Relaxed structures from a DFT study of Sb on In's site in free-standing monolayer InSe

They can include metastable forms and reference structures, such as a clean host or a free molecule. Learned potentials proposed many of the starting structures, and made any amorphous part.

A slab (In71SbSe72, charge +2), relaxed in r2SCAN+rVV10:
144
Lattice="24.0428 0 0 -12.0214 20.8217 0 0 0 21" pbc="T T F"
Se 4.046 2.337 7.784
Se 19.997 2.337 7.782
Se 0.001 2.443 7.833
Se -2.013 5.818 7.832
Se 2.013 5.817 7.833
Se -7.989 16.17 7.83
Se 7.99 16.17 7.828
Se 12.022 16.15 7.779
Se -9.905 19.601 7.831
Se 9.906 19.601 7.829
Se -5.976 19.657 7.833
Se 5.977 19.658 7.83
Se 8.031 2.313 7.864
Se 12.022 2.312 7.869
Se 16.012 2.313 7.863
Se 6.018 5.799 7.864
Se 10.021 5.785 7.869
Se 14.023 5.785 7.869
Se 18.025 5.799 7.863
Se -4.008 9.265 7.867
Se 0 9.265 7.861
Se 4.009 9.264 7.867
Se 8.012 9.255 7.867
Se 12.022 9.251 7.867
Se 16.031 9.255 7.867
Se -6.002 12.718 7.866
Se -2 12.726 7.867
Se 2.001 12.726 7.866
Se 6.002 12.717 7.865
Se 10.009 12.711 7.859
Se 14.035 12.711 7.86
Se -3.997 16.19 7.861
Se 0 16.192 7.867
Se 3.998 16.19 7.859
Se -1.993 19.662 7.868
Se 1.993 19.662 7.867
In 0 0 8.533
In 8.043 0.003 9.141
In 16 0.003 9.138
In 4.106 0.059 9.08
In 19.937 0.059 9.077
In 2.104 3.527 9.081
In 6.049 3.492 9.125
In 10.033 3.479 9.15
In 14.011 3.479 9.149
In 17.995 3.492 9.123
In 21.939 3.527 9.08
In 8.029 6.949 9.148
In 12.022 6.941 9.15
In 16.014 6.949 9.148
In -4.023 6.964 9.14
In 0 6.96 9.122
In 4.024 6.964 9.14
In -2.004 10.42 9.146
In 2.004 10.42 9.146
In 10.018 10.395 9.146
In 14.025 10.395 9.146
In 12.022 13.838 9.119
In -8.001 13.856 9.137
In -3.999 13.877 9.146
In 0 13.881 9.149
In 4 13.877 9.144
In 8.002 13.856 9.135
In 10.02 17.237 9.075
In 14.024 17.237 9.077
In -5.993 17.342 9.121
In -1.995 17.348 9.147
In 1.996 17.348 9.145
In 5.994 17.342 9.118
In 12.022 0.005 9.154
In 6.015 10.409 9.151
In 18.029 10.409 9.152
Sb 0.001 0.001 11.713
In 10.036 17.233 11.849
In 8.027 0.004 11.931
In 12.022 0.004 11.942
In 16.016 0.003 11.929
In 4.101 0.075 11.854
In 19.942 0.075 11.851
In 2.115 3.515 11.854
In 6.047 3.491 11.919
In 10.031 3.477 11.937
In 14.013 3.477 11.936
In 17.997 3.491 11.917
In 21.928 3.515 11.853
In 8.027 6.949 11.936
In 12.022 6.941 11.938
In 16.017 6.948 11.935
In 0 6.951 11.906
In 4.017 6.95 11.93
In 20.027 6.95 11.93
In -2.003 10.416 11.932
In 2.004 10.416 11.932
In 6.014 10.41 11.939
In 10.018 10.397 11.933
In 14.026 10.397 11.933
In 18.029 10.41 11.94
In 12.022 13.84 11.913
In -4.003 13.879 11.932
In 0 13.882 11.935
In 4.003 13.879 11.93
In 8.011 13.869 11.926
In 16.032 13.869 11.927
In 14.008 17.233 11.85
In -6.002 17.347 11.904
In -1.999 17.349 11.933
In 2 17.349 11.931
In 6.003 17.347 11.902
Se 0 2.21 13.015
Se -10.108 19.716 13.013
Se 10.108 19.716 13.011
Se 4.015 2.318 13.205
Se 8.014 2.313 13.206
Se 12.022 2.313 13.221
Se 16.03 2.313 13.204
Se 20.028 2.318 13.203
Se -1.986 5.752 13.191
Se 1.987 5.752 13.192
Se 6.01 5.784 13.205
Se 10.018 5.784 13.217
Se 14.026 5.784 13.217
Se 18.034 5.784 13.205
Se -4.001 9.249 13.213
Se 0.001 9.238 13.203
Se 4.002 9.249 13.212
Se 8.014 9.256 13.218
Se 12.022 9.256 13.215
Se 16.029 9.255 13.219
Se -6.013 12.733 13.212
Se -2.004 12.724 13.214
Se 2.005 12.725 13.213
Se 6.014 12.733 13.21
Se 10.018 12.727 13.201
Se 14.025 12.727 13.202
Se -8.034 16.226 13.189
Se -4.021 16.203 13.202
Se 0.001 16.196 13.214
Se 4.022 16.203 13.2
Se 8.034 16.226 13.187
Se 12.021 16.186 13.2
Se -6.048 19.666 13.191
Se -2.011 19.663 13.214
Se 2.013 19.663 13.213
Se 6.048 19.666 13.189

A slab (In71SbSe72), relaxed in r2SCAN+rVV10:
144
Lattice="24.0428 0 0 -12.0214 20.8217 0 0 0 21" pbc="T T F"
Se -9.919 19.599 7.412
Se 9.916 19.601 7.407
Se -7.955 16.129 7.523
Se 7.954 16.13 7.519
Se 12.021 16.14 7.479
Se 10.009 5.772 7.649
Se 14.033 5.773 7.65
Se 7.998 9.225 7.63
Se 12.022 9.227 7.616
Se 16.045 9.226 7.634
Se -5.982 12.684 7.608
Se -1.993 12.696 7.646
Se 1.991 12.696 7.644
Se 5.982 12.684 7.603
Se 10.002 12.684 7.569
Se 14.041 12.684 7.573
Se -3.984 16.18 7.605
Se -0.001 16.187 7.628
Se 3.982 16.18 7.6
Se -5.992 19.67 7.599
Se -2.002 19.671 7.639
Se 2.001 19.671 7.637
Se 5.99 19.67 7.595
Se 7.99 2.321 7.663
Se 12.02 2.314 7.654
Se 16.05 2.322 7.662
Se 3.932 2.368 7.742
Se 20.108 2.369 7.74
Se 5.99 5.769 7.673
Se 18.051 5.771 7.674
Se -3.981 9.214 7.666
Se -0.001 9.203 7.705
Se 3.979 9.214 7.663
Se -1.969 5.689 7.829
Se 1.967 5.689 7.828
Se -0.001 2.182 7.878
In -9.988 17.305 8.701
In 9.986 17.307 8.698
In 7.998 13.845 8.845
In 12.02 13.848 8.808
In 16.044 13.844 8.849
In -6.004 17.337 8.842
In 6.003 17.337 8.838
In 12.019 20.462 8.756
In -8.032 20.802 8.83
In 8.031 20.802 8.825
In 8.012 -0.001 8.915
In 12.021 -0.001 8.922
In 16.03 -0.001 8.912
In 10.01 3.464 8.929
In 14.031 3.465 8.93
In 8.003 6.924 8.928
In 12.021 6.925 8.914
In 16.038 6.925 8.931
In -5.994 10.383 8.91
In 1.997 10.394 8.95
In 5.993 10.384 8.905
In 10.012 10.386 8.88
In 14.029 10.386 8.882
In -4.001 13.869 8.893
In 0 13.875 8.914
In 4 13.869 8.888
In -2.001 17.349 8.901
In 2 17.349 8.898
In 5.994 3.469 8.967
In 18.047 3.47 8.966
In 3.998 6.917 8.977
In 20.043 6.917 8.979
In -1.998 10.394 8.952
In -0.001 6.931 9.067
In -1.951 3.398 9.19
In 1.948 3.4 9.19
In 10.04 17.313 11.476
In 14.006 17.304 11.479
In 4.011 0.057 11.615
In 20.029 0.057 11.611
Sb 0.004 0.182 11.592
In 8.026 13.892 11.63
In 12.02 13.857 11.594
In 16.019 13.889 11.635
In -6.026 17.356 11.627
In 6.026 17.357 11.622
In 7.999 0.009 11.701
In 12.021 0.003 11.708
In 16.043 0.01 11.698
In 10.011 3.468 11.715
In 14.028 3.468 11.715
In 8.012 6.938 11.714
In 12.02 6.935 11.699
In 16.028 6.939 11.717
In -6.022 10.435 11.694
In -2.01 10.439 11.738
In 2.009 10.439 11.736
In 6.022 10.436 11.689
In 10.018 10.403 11.664
In 14.023 10.404 11.667
In -4.016 13.899 11.678
In 0 13.901 11.699
In 4.017 13.9 11.673
In -2.009 17.362 11.685
In 2.009 17.362 11.682
In 5.991 3.486 11.751
In 18.049 3.487 11.75
In -4.03 6.994 11.756
In -0.001 6.993 11.848
In 4.029 6.994 11.755
In -1.887 3.51 12.003
In 1.883 3.513 12.004
Se 12.02 16.205 12.812
Se -10.119 19.65 12.763
Se 10.119 19.657 12.764
Se 10.028 12.737 12.907
Se 14.013 12.738 12.909
Se -6.037 12.763 12.947
Se 6.038 12.765 12.942
Se -8.064 16.229 12.873
Se -4.037 16.221 12.939
Se 4.038 16.22 12.935
Se 8.066 16.232 12.866
Se -6.069 19.659 12.921
Se 6.068 19.659 12.918
Se 4.015 2.276 13.027
Se 8.01 2.308 12.995
Se 12.02 2.312 12.987
Se 16.03 2.308 12.993
Se 20.022 2.275 13.026
Se 6.024 5.799 13.023
Se 10.021 5.785 12.985
Se 14.019 5.785 12.986
Se 18.017 5.799 13.024
Se -4.037 9.32 13.012
Se 4.037 9.321 13.009
Se 8.023 9.269 12.963
Se 12.02 9.262 12.953
Se 16.018 9.27 12.966
Se -2.016 12.773 12.979
Se 2.018 12.773 12.976
Se 0.001 16.22 12.965
Se -2.018 19.668 12.971
Se 2.018 19.668 12.969
Se -2.061 5.915 13.099
Se 2.06 5.916 13.1
Se 0.001 9.344 13.053
Se -0.002 2.744 13.593

A slab (In71SbSe72), relaxed in r2SCAN+rVV10:
144
Lattice="24.0428 0 0 -12.0214 20.8217 0 0 0 21" pbc="T T F"
Se -0.001 2.432 7.396
Se -9.917 19.607 7.396
Se 4.049 2.339 7.46
Se 8.056 2.319 7.548
Se 2.025 5.867 7.508
Se -5.928 19.642 7.503
Se 12.056 2.312 7.617
Se -2.023 5.798 7.592
Se 6.036 5.819 7.55
Se 10.042 5.799 7.598
Se 14.04 5.782 7.643
Se -4.016 9.251 7.637
Se -0.002 9.283 7.594
Se 4.027 9.301 7.593
Se 8.03 9.286 7.621
Se 12.026 9.269 7.644
Se -6.017 12.717 7.635
Se -1.998 12.727 7.621
Se 2.024 12.75 7.638
Se -8.012 16.171 7.589
Se -3.983 16.178 7.59
Se 0.033 16.198 7.636
Se -1.953 19.658 7.588
Se 20.023 2.22 7.744
Se 16.051 2.302 7.67
Se 18.035 5.759 7.662
Se 16.026 9.253 7.653
Se 14.004 12.74 7.661
Se 6.033 12.772 7.662
Se 10.018 12.751 7.673
Se 4.054 16.221 7.703
Se 11.934 16.231 7.744
Se 2.056 19.66 7.658
Se 8.08 16.275 7.835
Se 6.113 19.682 7.833
Se 10.131 19.731 7.879
In 2.023 3.516 8.684
In -7.964 20.816 8.681
In 8.053 0.004 8.824
In 0.314 0.183 8.753
In -1.978 3.465 8.823
In 6.036 3.486 8.785
In 0.006 6.954 8.831
In 4.029 6.972 8.829
In -10.009 17.377 8.822
In -5.996 17.35 8.826
In 10.039 3.478 8.86
In 14.043 3.468 8.921
In -4.007 6.938 8.913
In 12.032 6.948 8.903
In 16.036 6.937 8.928
In 8.031 6.956 8.862
In -6.012 10.41 8.922
In -2.004 10.414 8.894
In 2.01 10.422 8.881
In 6.024 10.44 8.898
In 10.025 10.429 8.924
In 14.025 10.419 8.928
In -8.016 13.882 8.911
In -4.004 13.879 8.892
In 0.004 13.884 8.906
In 4.019 13.896 8.948
In -1.99 17.351 8.876
In 2.022 17.354 8.946
In 0.032 20.819 8.893
In 16.053 0.005 8.978
In 18.038 3.457 8.967
In 8.03 13.901 8.981
In 12.013 13.894 8.968
In 6.019 17.357 9.07
In 10.053 17.438 9.197
In 8.106 20.81 9.196
In 4.03 0.036 11.46
In 2.043 3.466 11.462
In 8 0.004 11.609
In 21.986 3.445 11.609
In 6.028 3.48 11.57
In 10.02 3.474 11.644
In 0.001 6.924 11.615
In 4.002 6.924 11.615
In 8.018 6.941 11.647
In 13.98 17.318 11.608
In -6.023 17.36 11.61
Sb 11.857 20.718 11.589
In 14.024 3.469 11.707
In 12.023 6.942 11.688
In 16.031 6.937 11.714
In 20.034 6.92 11.7
In -2.011 10.399 11.679
In 1.991 10.392 11.666
In 5.992 10.388 11.682
In 10.017 10.412 11.709
In 14.023 10.416 11.714
In 18.028 10.408 11.707
In -4.02 13.88 11.676
In -0.019 13.87 11.69
In 3.985 13.862 11.734
In 16.012 13.888 11.697
In -2.025 17.35 11.661
In 1.976 17.342 11.732
In -0.029 20.818 11.677
In 18.023 3.447 11.751
In 7.98 13.836 11.759
In 11.997 13.887 11.752
In 3.95 20.815 11.756
In 5.964 17.325 11.851
In 9.922 17.437 12.014
In 8.038 20.699 12.013
Se 0.056 2.223 12.757
Se 3.997 2.306 12.792
Se -6.067 19.691 12.849
Se -10.057 19.758 12.758
Se 7.993 2.315 12.885
Se 11.996 2.313 12.949
Se -1.968 5.735 12.917
Se 1.997 5.717 12.852
Se 6.002 5.763 12.887
Se 10.006 5.777 12.936
Se -0.007 9.213 12.93
Se 3.984 9.206 12.932
Se -8.036 16.248 12.913
Se -4.045 16.209 12.926
Se -2.055 19.668 12.927
Se 16.003 2.319 13.022
Se 20.062 2.345 13.026
Se 14.017 5.786 12.978
Se 18.035 5.785 12.994
Se -4.003 9.239 12.968
Se 8.002 9.233 12.952
Se 12.019 9.246 12.979
Se 16.028 9.254 12.986
Se -6.02 12.736 12.967
Se -2.026 12.712 12.958
Se 1.966 12.686 12.97
Se 5.966 12.662 13.007
Se 10.011 12.701 13.024
Se 14.028 12.728 12.994
Se -0.052 16.182 12.967
Se 12.063 16.205 13.026
Se 1.926 19.658 13.004
Se 3.927 16.149 13.054
Se 7.928 16.081 13.106
Se 5.867 19.649 13.105
Se 9.652 19.457 13.604

A slab (In71SbSe72, charge +1, net moment 1 μB), relaxed in r2SCAN+rVV10:
144
Lattice="24.0428 0 0 -12.0214 20.8217 0 0 0 21" pbc="T T F"
Se 9.921 19.608 7.647
Se 7.975 16.15 7.722
Se -7.968 16.15 7.722
Se 12.024 16.151 7.681
Se -9.92 19.609 7.66
Se 3.992 2.348 7.816
Se 8.012 2.318 7.813
Se 12.022 2.315 7.811
Se 16.032 2.319 7.808
Se 20.052 2.35 7.807
Se 6.006 5.784 7.821
Se 10.015 5.78 7.81
Se 14.028 5.781 7.808
Se 18.04 5.786 7.815
Se -3.992 9.239 7.814
Se 0.003 9.237 7.829
Se 3.997 9.237 7.817
Se 8.007 9.24 7.8
Se 12.023 9.24 7.791
Se 16.039 9.242 7.797
Se -5.99 12.701 7.783
Se -1.994 12.712 7.802
Se 1.999 12.711 7.802
Se 5.995 12.7 7.784
Se 10.008 12.699 7.763
Se 14.039 12.7 7.763
Se -3.987 16.185 7.778
Se 0.002 16.19 7.794
Se 3.992 16.185 7.776
Se -5.982 19.665 7.766
Se -1.996 19.668 7.801
Se 1.999 19.668 7.799
Se 5.985 19.665 7.76
Se 0.001 2.282 7.9
Se -1.988 5.756 7.866
Se 1.992 5.753 7.871
In 12.018 20.64 8.805
In 10.002 17.292 8.925
In 14.046 17.288 8.926
In 4.039 0.006 9.002
In 20.008 0.007 8.992
In 12.023 13.849 9.011
In -7.999 13.852 9.038
In 8.004 13.852 9.039
In -5.996 17.339 9.028
In 6.001 17.34 9.023
In 8.03 0.002 9.076
In 12.023 0.003 9.085
In 16.018 0.003 9.071
In 6.022 3.479 9.097
In 10.022 3.472 9.09
In 14.023 3.473 9.087
In 18.023 3.481 9.089
In -4.008 6.939 9.104
In 0.001 6.946 9.134
In 4.01 6.938 9.109
In 8.017 6.937 9.091
In 12.022 6.935 9.082
In 16.028 6.939 9.086
In -6.002 10.397 9.076
In -1.999 10.408 9.095
In 2.003 10.408 9.096
In 6.006 10.397 9.079
In 10.018 10.393 9.062
In 14.028 10.394 9.061
In -3.998 13.874 9.064
In 0.003 13.879 9.077
In 4.003 13.874 9.064
In -1.995 17.349 9.07
In 2.001 17.349 9.068
In 2.014 3.458 9.164
In 22.028 3.46 9.157
In 10.045 17.283 11.702
In 14.01 17.269 11.703
Sb 0.019 0.143 11.81
In 4.055 0.058 11.783
In 19.998 0.064 11.773
In 10.02 10.403 11.848
In 14.026 10.403 11.847
In -8.015 13.879 11.826
In -4.007 13.891 11.85
In 4.014 13.893 11.849
In 8.022 13.884 11.826
In 12.023 13.85 11.8
In -6.011 17.352 11.811
In 6.019 17.355 11.807
In 8.017 0.007 11.864
In 12.025 0.004 11.872
In 16.034 0.009 11.859
In -2.015 3.535 11.947
In 6.021 3.488 11.885
In 10.022 3.473 11.876
In 14.022 3.474 11.873
In 18.021 3.491 11.877
In 8.021 6.945 11.877
In 12.022 6.94 11.868
In 16.023 6.946 11.872
In -4.023 6.974 11.889
In 0.001 6.979 11.917
In 4.025 6.973 11.894
In -6.016 10.424 11.862
In -2.005 10.431 11.881
In 2.01 10.431 11.882
In 6.021 10.425 11.865
In 0.004 13.894 11.863
In -2.001 17.357 11.855
In 2.009 17.357 11.853
In 2.01 3.531 11.955
Se 12.024 16.198 13.048
Se -10.084 19.661 12.971
Se 10.104 19.682 12.966
Se 16.032 2.312 13.146
Se 14.025 5.786 13.149
Se 8.021 9.264 13.142
Se 12.023 9.261 13.133
Se 16.026 9.264 13.139
Se -6.022 12.749 13.125
Se 10.026 12.735 13.103
Se 14.021 12.735 13.102
Se -2.007 12.751 13.142
Se 2.015 12.752 13.142
Se 6.029 12.752 13.125
Se -8.047 16.227 13.074
Se -4.025 16.213 13.117
Se 0.005 16.21 13.135
Se 4.035 16.215 13.115
Se 8.057 16.235 13.07
Se -6.053 19.663 13.103
Se -2.01 19.666 13.139
Se 2.02 19.667 13.137
Se 6.064 19.667 13.096
Se 4.011 2.298 13.159
Se 8.014 2.311 13.151
Se 12.024 2.313 13.152
Se 20.029 2.302 13.152
Se -2.019 5.84 13.196
Se 2.019 5.838 13.199
Se 6.017 5.791 13.166
Se 10.022 5.785 13.151
Se 18.027 5.792 13.16
Se -4.016 9.286 13.158
Se 0.002 9.294 13.175
Se 4.021 9.286 13.16
Se -0.008 2.487 13.353

A slab (In71SbSe72, charge -1, net moment 1 μB), relaxed in r2SCAN+rVV10:
144
Lattice="24.0428 0 0 -12.0214 20.8217 0 0 0 21" pbc="T T F"
Se 9.869 19.59 7.336
Se -0.015 2.414 7.489
Se 20.022 2.356 7.545
Se 5.933 19.652 7.545
Se 11.988 2.317 7.647
Se 15.995 2.325 7.587
Se -2.017 5.829 7.6
Se 14.004 5.8 7.627
Se 18.013 5.816 7.592
Se -4.018 9.286 7.626
Se 0.001 9.262 7.64
Se 16.015 9.282 7.641
Se 1.997 12.721 7.647
Se 3.983 16.181 7.613
Se 8.007 16.172 7.602
Se 1.96 19.665 7.618
Se 7.982 2.308 7.696
Se 2.004 5.758 7.677
Se 5.997 5.756 7.69
Se 10 5.784 7.664
Se 4.006 9.238 7.664
Se 8.012 9.251 7.668
Se 12.015 9.268 7.656
Se -2.018 12.741 7.663
Se 6.012 12.715 7.65
Se 10.035 12.742 7.666
Se -6.023 12.759 7.672
Se 14.023 12.753 7.677
Se -4.044 16.22 7.716
Se -0.027 16.199 7.659
Se -2.048 19.665 7.678
Se 3.985 2.237 7.81
Se 12.099 16.247 7.76
Se -8.056 16.256 7.806
Se -10.069 19.705 7.807
Se -6.106 19.688 7.856
In 23.745 0.074 8.721
In 7.992 20.811 8.723
In 18.017 3.485 8.839
In 10.003 17.416 8.844
In 11.994 0 8.921
In 15.999 0.008 8.863
In -2 3.492 8.852
In 9.992 3.469 8.944
In 14.008 3.479 8.892
In -0.008 6.939 8.911
In 7.997 6.935 8.946
In -4.02 6.96 8.882
In 12.008 6.95 8.922
In 16.018 6.956 8.892
In -6.017 10.433 8.918
In -2.007 10.415 8.915
In 2.001 10.407 8.926
In 6.003 10.407 8.936
In 10.015 10.426 8.935
In 14.018 10.435 8.933
In -0.003 13.883 8.928
In 4.005 13.881 8.911
In 8.014 13.89 8.921
In 1.995 17.354 8.901
In 6.004 17.352 8.852
In 7.991 0.007 8.999
In 1.938 3.432 8.973
In 5.987 3.454 9.005
In 3.993 6.924 8.953
In -8.024 13.905 8.981
In -4.017 13.895 8.961
In 12.027 13.91 8.969
In -2.02 17.357 8.964
In -6.026 17.352 9.075
In -10.031 17.449 9.185
In -8.125 20.802 9.22
Sb -11.782 20.413 11.435
In 20.062 0.044 11.507
In 16.057 0.011 11.646
In -1.935 3.422 11.642
In 18.03 3.486 11.62
In 6.035 17.363 11.637
In 10.062 17.401 11.629
In 12.054 -0.001 11.704
In 10.01 3.471 11.729
In 14.026 3.476 11.675
In -3.995 6.927 11.664
In -0.002 6.922 11.696
In 3.996 6.918 11.737
In 8.003 6.938 11.731
In 12.017 6.947 11.705
In 16.028 6.946 11.676
In -5.993 10.396 11.7
In -1.993 10.397 11.7
In 2.01 10.403 11.71
In 6.011 10.415 11.72
In 10.018 10.426 11.72
In 14.024 10.425 11.717
In -3.99 13.871 11.747
In 0.018 13.876 11.712
In 4.022 13.888 11.695
In 8.034 13.907 11.707
In -1.981 17.349 11.749
In 2.028 17.356 11.686
In 1.928 3.393 11.767
In 5.994 3.445 11.786
In -7.981 13.858 11.759
In 12.041 13.911 11.751
In -3.952 20.818 11.774
In -5.987 17.328 11.859
In -9.951 17.487 11.995
In -8.071 20.71 12.042
Se 10.089 19.79 12.797
Se 16.045 2.322 12.922
Se 20.028 2.307 12.851
Se -2.015 5.754 12.929
Se 18.031 5.777 12.931
Se 4.044 16.214 12.947
Se 8.037 16.245 12.931
Se 6.08 19.695 12.87
Se -0.059 2.239 12.978
Se 8.038 2.322 13.043
Se 12.041 2.319 12.972
Se 1.984 5.765 12.983
Se 6.011 5.791 13.023
Se 10.024 5.793 12.994
Se 14.031 5.785 12.959
Se -3.994 9.226 12.965
Se 0.007 9.241 12.975
Se 16.033 9.247 12.968
Se 4.01 9.253 12.992
Se 8.017 9.261 12.994
Se 12.021 9.255 12.987
Se -5.973 12.673 13.014
Se -1.971 12.701 12.99
Se 2.028 12.724 12.979
Se 6.025 12.742 12.976
Se 10.017 12.735 12.997
Se 14.028 12.715 13.021
Se 0.049 16.19 12.986
Se 11.974 16.221 13.012
Se -1.924 19.661 13.025
Se 2.058 19.673 12.954
Se 3.985 2.341 13.071
Se -7.94 16.084 13.109
Se -3.934 16.158 13.059
Se -5.867 19.651 13.105
Se -9.604 19.429 13.663

A slab (In71SbSe72, charge -1, net moment 1 μB), relaxed in r2SCAN+rVV10:
144
Lattice="24.0428 0 0 -12.0214 20.8217 0 0 0 21" pbc="T T F"
Se -9.875 19.573 7.338
Se -7.961 16.133 7.542
Se 11.994 16.162 7.542
Se 9.937 19.6 7.483
Se 10.011 5.771 7.65
Se 7.999 9.228 7.636
Se 12.021 9.228 7.621
Se 16.045 9.224 7.641
Se -5.986 12.686 7.614
Se 5.992 12.698 7.621
Se 10.002 12.692 7.587
Se 14.035 12.69 7.584
Se -3.982 16.18 7.61
Se 0.009 16.189 7.64
Se 4.002 16.19 7.633
Se 7.984 16.159 7.595
Se -5.987 19.671 7.6
Se -1.994 19.67 7.644
Se 7.991 2.318 7.662
Se 12.027 2.312 7.66
Se 16.062 2.316 7.682
Se 5.989 5.767 7.673
Se 14.036 5.768 7.656
Se 18.056 5.759 7.689
Se -3.982 9.214 7.672
Se -0.001 9.207 7.712
Se 3.986 9.224 7.668
Se -1.991 12.697 7.653
Se 1.999 12.702 7.657
Se 2.02 19.671 7.656
Se 6.034 19.677 7.669
Se -0.006 2.248 7.806
Se 20.114 2.333 7.802
Se 3.924 2.353 7.76
Se 1.974 5.715 7.801
Se -1.973 5.688 7.851
In -9.995 17.335 8.723
In 12.103 20.523 8.715
In 12.018 13.861 8.835
In -6.006 17.346 8.849
In 9.998 17.343 8.848
In -8.06 20.777 8.848
In 10.009 3.459 8.928
In 14.041 3.458 8.938
In 7.999 6.921 8.927
In 12.022 6.924 8.915
In 16.045 6.919 8.937
In -5.993 10.385 8.915
In 5.997 10.393 8.913
In 10.012 10.393 8.887
In 14.029 10.392 8.887
In -4.002 13.87 8.897
In 0.003 13.876 8.922
In 4.008 13.875 8.909
In 8.007 13.859 8.878
In 16.04 13.85 8.86
In -1.999 17.349 8.905
In 6.017 17.344 8.904
In 2.011 17.35 8.918
In -4.013 20.816 8.917
In 0.01 20.817 8.928
In 4.03 20.817 8.945
In 5.985 3.46 8.967
In 18.06 3.458 8.997
In 3.993 6.918 8.977
In 20.045 6.916 8.993
In -1.998 10.392 8.958
In 1.999 10.394 8.955
In 8.079 20.785 8.965
In 0.01 6.925 9.071
In -1.931 3.384 9.216
In 1.928 3.41 9.185
Sb 0.256 0.41 11.428
In 13.98 17.346 11.506
In 3.953 0.011 11.632
In 12.011 13.872 11.616
In 16.01 13.899 11.643
In -6.029 17.366 11.634
In 10.03 17.439 11.637
In 7.988 0.003 11.702
In 12.022 -0.002 11.712
In 16.057 0.001 11.728
In 5.978 3.472 11.749
In 10.008 3.462 11.713
In 14.036 3.462 11.723
In 8.006 6.932 11.712
In 12.021 6.933 11.699
In 16.034 6.933 11.722
In -6.023 10.438 11.698
In -2.01 10.431 11.743
In 2.007 10.43 11.741
In 6.018 10.434 11.695
In 10.016 10.407 11.671
In 14.022 10.409 11.67
In -4.02 13.898 11.681
In -0.002 13.898 11.706
In 4.017 13.897 11.694
In 8.024 13.899 11.66
In -2.013 17.36 11.689
In 2.01 17.36 11.703
In 6.031 17.359 11.689
In 18.064 3.468 11.779
In -4.028 6.989 11.769
In 4.013 6.98 11.756
In 8.121 20.796 11.759
In 0.011 6.972 11.855
In -1.876 3.474 12.037
In 1.856 3.463 11.996
Se 12.032 16.192 12.848
Se -10.147 19.655 12.798
Se 10.027 12.726 12.927
Se 14.013 12.734 12.918
Se -8.068 16.235 12.869
Se -4.037 16.216 12.942
Se 8.05 16.202 12.923
Se -6.055 19.657 12.933
Se 4.011 2.26 13.013
Se 8.01 2.307 12.992
Se 12.017 2.311 12.986
Se 16.024 2.309 13.015
Se 6.021 5.791 13.017
Se 10.02 5.782 12.98
Se 14.017 5.784 12.987
Se 18.015 5.799 13.036
Se -4.04 9.323 13.019
Se 4.036 9.313 13.009
Se 8.022 9.261 12.963
Se 12.02 9.258 12.953
Se 16.017 9.268 12.967
Se -6.04 12.765 12.95
Se -2.02 12.768 12.981
Se 2.01 12.763 12.984
Se 6.031 12.751 12.96
Se -0.007 16.215 12.972
Se 4.018 16.207 12.969
Se -2.019 19.668 12.971
Se 2.007 19.667 12.984
Se 6.04 19.657 12.975
Se 10.118 19.659 12.966
Se 20.023 2.28 13.066
Se -2.06 5.913 13.099
Se 2.065 5.906 13.108
Se -0.002 9.335 13.054
Se -0.003 2.79 13.662
